Relaxed structures from a DFT study of the gas-phase abstraction Cu(iPr-amd) + H → Cu(CH3CH(CH3)NC(CH3)NC(CH3)CH3) + H2; iPr-amd: N,N'-diisopropylacetamidinate

They can include metastable forms and fragments. Learned potentials proposed many of the starting structures.

The reactants' complex (8 C, 1 Cu, 18 H and 2 N atoms, doublet), relaxed in ωB97X-D3(BJ):
29
pbc="F F F"
Cu 1.817 0.767 0.091
C -1.758 -0.75 -0.15
H -1.811 -1.69 -0.717
H -2.032 -0.971 0.893
H -2.495 -0.049 -0.559
C -0.363 -0.18 -0.202
N 0.736 -0.888 0.022
C 0.758 -2.307 0.33
H -0.193 -2.604 0.813
C 0.929 -3.138 -0.946
H 0.11 -2.947 -1.657
H 0.949 -4.217 -0.722
H 1.874 -2.867 -1.445
C 1.887 -2.576 1.323
H 1.742 -1.995 2.247
H 1.943 -3.644 1.587
H 2.855 -2.282 0.882
N -0.074 1.091 -0.453
C -0.997 2.208 -0.416
H -1.939 1.913 -0.918
C -1.32 2.613 1.025
H -2.012 3.469 1.056
H -0.392 2.897 1.548
H -1.78 1.778 1.579
C -0.389 3.368 -1.201
H -1.064 4.238 -1.208
H 0.567 3.667 -0.744
H -0.188 3.068 -2.24
H 2.641 2.028 0.184
